Relaxed surfaces of Li3O8Zr12N8 (P2/m)

Miller indices refer to the conventional cell with roughly a = 5.6 Å, b = 3.2 Å, c = 20.7 Å, beta = 95.2°. A slab's termination, or an adsorbate's site, needn't be the most stable one. Unless it was free, the lattice is the bulk crystal's, which may come from another functional.

A (001) slab (6 Li, 16 N, 16 O and 24 Zr atoms), relaxed in RPBE:
62
Lattice="5.6156 0 0 0 6.4974 0 0 0 35.9856" pbc="T T F"
Li 0.164 0 7.945
O 1.049 1.534 8.947
O 1.049 4.963 8.947
O 4.029 0 8.951
O 3.894 3.249 9.06
Zr 2.006 3.249 10.011
Zr 2.084 0 10.137
Zr 4.826 1.638 10.14
Zr 4.826 4.86 10.14
N 0.173 0 11.378
N 2.948 1.653 11.359
N 0.191 3.249 11.366
N 2.948 4.844 11.359
Zr 3.903 0 12.794
Zr 1.105 1.622 12.779
Zr 3.895 3.249 12.755
Zr 1.105 4.876 12.779
N 2.028 0 14.142
N 4.845 1.639 14.153
N 2.029 3.249 14.16
N 4.845 4.858 14.153
Zr 0.164 0 15.373
Zr 2.966 1.611 15.374
Zr 0.157 3.249 15.385
Zr 2.966 4.887 15.374
O 3.911 3.249 16.641
O 3.904 0 16.659
O 1.094 1.634 16.65
O 1.094 4.863 16.65
Li 2.053 0 18.001
Li 4.847 1.624 17.993
Li 2.025 3.249 17.984
Li 4.847 4.873 17.993
O 0.167 0 19.345
O 2.983 1.615 19.335
O 0.174 3.249 19.327
O 2.983 4.883 19.335
Zr 3.921 0 20.601
Zr 1.111 1.638 20.612
Zr 3.914 3.249 20.613
Zr 1.111 4.859 20.612
N 2.049 0 21.826
N 4.848 1.61 21.833
N 2.05 3.249 21.843
N 4.848 4.888 21.833
Zr 0.183 0 23.23
Zr 2.973 1.627 23.207
Zr 0.175 3.249 23.191
Zr 2.973 4.871 23.207
N 3.887 0 24.62
N 1.13 1.595 24.626
N 3.905 3.249 24.608
N 1.13 4.902 24.626
Zr 4.867 1.611 25.845
Zr 1.994 3.249 25.849
Zr 4.867 4.887 25.845
Zr 2.072 0 25.975
O 0.183 0 26.926
O 3.029 1.714 27.039
O 0.049 3.249 27.034
O 3.029 4.783 27.039
Li 3.914 3.249 28.041

A (001) slab with H added as an adsorbate (1 H, 12 Li, 32 N, 32 O and 48 Zr atoms), relaxed in RPBE with the first 66 atoms held:
125
Lattice="5.6156 6.4974 0 -5.6156 6.4974 0 0 0 35.9856" pbc="T T F"
Li -5.452 6.497 6.695
Li 0.164 6.497 6.695
O 1.049 1.534 7.697
O 1.049 4.963 7.697
O -1.587 6.497 7.701
O 4.029 6.497 7.701
O 1.049 8.032 7.697
O 1.049 11.46 7.697
O -1.721 3.249 7.81
O -1.721 9.746 7.81
Zr 2.006 3.249 8.761
Zr 2.006 9.746 8.761
Zr -0.789 1.638 8.89
Zr -0.789 4.86 8.89
Zr -3.532 6.497 8.887
Zr 2.084 6.497 8.887
Zr -0.789 8.135 8.89
Zr -0.789 11.357 8.89
N 0.191 3.249 10.116
N -2.668 4.844 10.109
N 2.948 4.844 10.109
N -5.443 6.497 10.128
N 0.173 6.497 10.128
N -2.668 8.151 10.109
N 2.948 8.151 10.109
N 0.191 9.746 10.116
Zr 1.105 1.622 11.529
Zr -1.721 3.249 11.505
Zr 1.105 4.876 11.529
Zr -1.713 6.497 11.544
Zr 3.903 6.497 11.544
Zr 1.105 8.119 11.529
Zr -1.721 9.746 11.505
Zr 1.105 11.373 11.529
N -0.771 1.639 12.903
N 2.029 3.249 12.91
N -0.771 4.858 12.903
N -3.588 6.497 12.892
N 2.028 6.497 12.892
N -0.771 8.136 12.903
N 2.029 9.746 12.91
N -0.771 11.356 12.903
Zr 0.157 3.249 14.135
Zr -2.649 4.887 14.124
Zr 2.966 4.887 14.124
Zr -5.452 6.497 14.123
Zr 0.164 6.497 14.123
Zr -2.649 8.108 14.124
Zr 2.966 8.108 14.124
Zr 0.157 9.746 14.135
O 1.094 1.634 15.4
O -1.705 3.249 15.391
O 1.094 4.863 15.4
O -1.712 6.497 15.409
O 3.904 6.497 15.409
O 1.094 8.131 15.4
O -1.705 9.746 15.391
O 1.094 11.361 15.4
Li -0.769 1.624 16.743
Li 2.025 3.249 16.734
Li -0.769 4.873 16.743
Li -0.769 8.122 16.743
Li 2.025 9.746 16.734
Li -0.769 11.37 16.743
Li -3.562 6.497 16.751
Li 2.053 6.497 16.751
O 0.181 3.261 18.073
O -2.622 4.883 18.09
O 2.967 4.889 18.098
O -5.427 6.504 18.084
O 0.175 6.505 18.119
O -2.622 8.126 18.09
O 2.966 8.119 18.097
O 0.18 9.748 18.074
Zr -1.715 6.503 19.35
Zr 1.104 1.642 19.364
Zr -1.674 3.244 19.361
Zr 1.11 4.865 19.374
Zr 3.95 6.504 19.365
Zr 1.111 8.141 19.373
Zr -1.674 9.762 19.36
Zr 1.105 11.365 19.365
N -0.794 1.603 20.602
N 2.046 3.256 20.6
N -0.757 4.901 20.595
N -3.532 6.504 20.58
N 2.046 6.503 20.583
N -0.757 8.107 20.595
N 2.045 9.751 20.6
N -0.795 11.403 20.601
Zr 0.134 3.213 21.917
Zr -5.398 6.503 21.912
Zr 0.134 9.795 21.919
Zr -2.618 4.863 21.989
Zr 2.957 4.911 22.013
Zr 0.198 6.504 22
Zr -2.618 8.143 21.989
Zr 2.957 8.096 22.013
N 1.105 4.834 23.314
N 3.944 6.504 23.348
N 1.105 8.172 23.313
N 1.133 1.597 23.394
N -1.707 3.251 23.363
N -1.752 6.503 23.375
N -1.707 9.755 23.362
N 1.134 11.41 23.394
Zr -0.703 4.894 24.536
Zr -0.702 8.112 24.536
Zr -0.768 1.602 24.567
Zr 1.985 3.288 24.576
Zr 1.984 9.719 24.576
Zr -0.769 11.404 24.567
Zr -3.522 6.503 24.81
O -5.426 6.504 25.686
O 0.079 3.273 25.768
O -2.585 4.818 25.764
O 0.218 6.503 25.821
O -2.586 8.188 25.764
O 0.079 9.734 25.769
O 3.056 4.74 25.982
O 3.057 8.266 25.982
Zr 2.117 6.503 26.326
Li -1.622 3.383 26.813
Li -1.622 9.622 26.814
H 2.063 6.502 28.216

A (001) slab with H added as an adsorbate (1 H, 12 Li, 32 N, 32 O and 48 Zr atoms), relaxed in RPBE with the first 66 atoms held:
125
Lattice="5.6156 6.4974 0 -5.6156 6.4974 0 0 0 35.9856" pbc="T T F"
Li -5.452 6.497 6.695
Li 0.164 6.497 6.695
O 1.049 1.534 7.697
O 1.049 4.963 7.697
O -1.587 6.497 7.701
O 4.029 6.497 7.701
O 1.049 8.032 7.697
O 1.049 11.46 7.697
O -1.721 3.249 7.81
O -1.721 9.746 7.81
Zr 2.006 3.249 8.761
Zr 2.006 9.746 8.761
Zr -0.789 1.638 8.89
Zr -0.789 4.86 8.89
Zr -3.532 6.497 8.887
Zr 2.084 6.497 8.887
Zr -0.789 8.135 8.89
Zr -0.789 11.357 8.89
N 0.191 3.249 10.116
N -2.668 4.844 10.109
N 2.948 4.844 10.109
N -5.443 6.497 10.128
N 0.173 6.497 10.128
N -2.668 8.151 10.109
N 2.948 8.151 10.109
N 0.191 9.746 10.116
Zr 1.105 1.622 11.529
Zr -1.721 3.249 11.505
Zr 1.105 4.876 11.529
Zr -1.713 6.497 11.544
Zr 3.903 6.497 11.544
Zr 1.105 8.119 11.529
Zr -1.721 9.746 11.505
Zr 1.105 11.373 11.529
N -0.771 1.639 12.903
N 2.029 3.249 12.91
N -0.771 4.858 12.903
N -3.588 6.497 12.892
N 2.028 6.497 12.892
N -0.771 8.136 12.903
N 2.029 9.746 12.91
N -0.771 11.356 12.903
Zr 0.157 3.249 14.135
Zr -2.649 4.887 14.124
Zr 2.966 4.887 14.124
Zr -5.452 6.497 14.123
Zr 0.164 6.497 14.123
Zr -2.649 8.108 14.124
Zr 2.966 8.108 14.124
Zr 0.157 9.746 14.135
O 1.094 1.634 15.4
O -1.705 3.249 15.391
O 1.094 4.863 15.4
O -1.712 6.497 15.409
O 3.904 6.497 15.409
O 1.094 8.131 15.4
O -1.705 9.746 15.391
O 1.094 11.361 15.4
Li -0.769 1.624 16.743
Li 2.025 3.249 16.734
Li -0.769 4.873 16.743
Li -0.769 8.122 16.743
Li 2.025 9.746 16.734
Li -0.769 11.37 16.743
Li -3.562 6.497 16.751
Li 2.053 6.497 16.751
O 0.178 3.246 18.086
O -2.631 4.885 18.096
O 3 4.873 18.069
O -5.437 6.497 18.105
O 0.163 6.497 18.083
O -2.631 8.109 18.096
O 3 8.122 18.069
O 0.178 9.748 18.086
Zr 1.118 1.644 19.356
Zr -1.703 3.237 19.37
Zr 1.135 4.868 19.365
Zr -1.662 6.497 19.351
Zr 3.907 6.497 19.364
Zr 1.135 8.127 19.365
Zr -1.703 9.758 19.37
Zr 1.118 11.351 19.356
N -0.739 1.613 20.585
N 2.044 3.238 20.604
N -0.777 4.886 20.585
N -3.558 6.497 20.551
N 2.035 6.497 20.601
N -0.777 8.109 20.585
N 2.044 9.757 20.604
N -0.739 11.382 20.585
Zr 0.172 3.273 21.931
Zr 2.979 4.871 21.917
Zr 2.979 8.124 21.917
Zr 0.172 9.722 21.931
Zr -2.653 4.878 21.977
Zr -5.424 6.497 21.976
Zr 0.192 6.497 21.979
Zr -2.653 8.117 21.977
N -1.674 6.497 23.26
N 3.897 6.497 23.347
N 1.123 1.621 23.373
N -1.706 3.256 23.369
N 1.1 4.9 23.393
N 1.1 8.095 23.393
N -1.706 9.739 23.369
N 1.123 11.373 23.373
Zr -0.728 1.611 24.582
Zr 1.971 3.255 24.635
Zr 1.971 9.74 24.635
Zr -0.728 11.384 24.582
Zr -0.857 4.95 24.705
Zr -3.527 6.497 24.688
Zr 2.079 6.497 24.716
Zr -0.857 8.044 24.705
H -1.819 6.497 25.566
O 3.036 4.854 25.747
O -5.461 6.497 25.654
O 0.314 6.497 25.718
O 3.036 8.141 25.747
O 0.039 3.25 25.759
O 0.039 9.745 25.759
O -2.633 4.512 25.918
O -2.633 8.483 25.918
Li -1.718 3.095 26.826
Li -1.718 9.9 26.826

A (001) slab (12 Li, 32 N, 32 O and 48 Zr atoms), relaxed in RPBE with the first 66 atoms held:
124
Lattice="5.6156 6.4974 0 -5.6156 6.4974 0 0 0 35.9856" pbc="T T F"
Li -5.452 6.497 6.695
Li 0.164 6.497 6.695
O 1.049 1.534 7.697
O 1.049 4.963 7.697
O -1.587 6.497 7.701
O 4.029 6.497 7.701
O 1.049 8.032 7.697
O 1.049 11.46 7.697
O -1.721 3.249 7.81
O -1.721 9.746 7.81
Zr 2.006 3.249 8.761
Zr 2.006 9.746 8.761
Zr -0.789 1.638 8.89
Zr -0.789 4.86 8.89
Zr -3.532 6.497 8.887
Zr 2.084 6.497 8.887
Zr -0.789 8.135 8.89
Zr -0.789 11.357 8.89
N 0.191 3.249 10.116
N -2.668 4.844 10.109
N 2.948 4.844 10.109
N -5.443 6.497 10.128
N 0.173 6.497 10.128
N -2.668 8.151 10.109
N 2.948 8.151 10.109
N 0.191 9.746 10.116
Zr 1.105 1.622 11.529
Zr -1.721 3.249 11.505
Zr 1.105 4.876 11.529
Zr -1.713 6.497 11.544
Zr 3.903 6.497 11.544
Zr 1.105 8.119 11.529
Zr -1.721 9.746 11.505
Zr 1.105 11.373 11.529
N -0.771 1.639 12.903
N 2.029 3.249 12.91
N -0.771 4.858 12.903
N -3.588 6.497 12.892
N 2.028 6.497 12.892
N -0.771 8.136 12.903
N 2.029 9.746 12.91
N -0.771 11.356 12.903
Zr 0.157 3.249 14.135
Zr -2.649 4.887 14.124
Zr 2.966 4.887 14.124
Zr -5.452 6.497 14.123
Zr 0.164 6.497 14.123
Zr -2.649 8.108 14.124
Zr 2.966 8.108 14.124
Zr 0.157 9.746 14.135
O 1.094 1.634 15.4
O -1.705 3.249 15.391
O 1.094 4.863 15.4
O -1.712 6.497 15.409
O 3.904 6.497 15.409
O 1.094 8.131 15.4
O -1.705 9.746 15.391
O 1.094 11.361 15.4
Li -0.769 1.624 16.743
Li 2.025 3.249 16.734
Li -0.769 4.873 16.743
Li -0.769 8.122 16.743
Li 2.025 9.746 16.734
Li -0.769 11.37 16.743
Li -3.562 6.497 16.751
Li 2.053 6.497 16.751
O 0.18 3.25 18.069
O -2.618 4.871 18.081
O 2.966 4.88 18.092
O -5.428 6.494 18.069
O 0.177 6.494 18.117
O -2.618 8.117 18.082
O 2.965 8.108 18.092
O 0.18 9.738 18.069
Zr -1.719 6.494 19.347
Zr 1.107 1.63 19.36
Zr -1.677 3.235 19.357
Zr 1.108 4.853 19.369
Zr 3.954 6.495 19.356
Zr 1.108 8.136 19.369
Zr -1.678 9.755 19.357
Zr 1.108 11.36 19.36
N -0.793 1.594 20.594
N 2.048 3.249 20.595
N -0.756 4.891 20.591
N -3.534 6.494 20.578
N 2.046 6.494 20.572
N -0.756 8.099 20.591
N 2.047 9.739 20.595
N -0.793 11.394 20.594
Zr 0.135 3.199 21.912
Zr -5.396 6.493 21.902
Zr 0.135 9.789 21.914
Zr -2.617 4.853 21.979
Zr 2.958 4.903 22.008
Zr 0.203 6.494 21.999
Zr -2.617 8.134 21.979
Zr 2.958 8.084 22.007
N 1.104 4.823 23.302
N 3.951 6.494 23.318
N 1.104 8.163 23.302
N 1.13 1.593 23.396
N -1.707 3.242 23.361
N -1.749 6.493 23.373
N -1.707 9.745 23.361
N 1.131 11.395 23.396
Zr -0.694 4.89 24.539
Zr -0.694 8.097 24.539
Zr -0.784 1.586 24.571
Zr 1.991 3.287 24.58
Zr 1.991 9.7 24.58
Zr -0.784 11.4 24.57
Zr -3.526 6.493 24.806
O -5.423 6.494 25.682
O 0.081 3.258 25.755
O -2.587 4.812 25.754
O 0.2 6.493 25.83
O -2.587 8.175 25.754
O 0.081 9.729 25.755
O 3.064 4.704 26.014
O 3.064 8.283 26.014
Zr 2.13 6.494 26.264
Li -1.622 3.378 26.821
Li -1.622 9.609 26.821
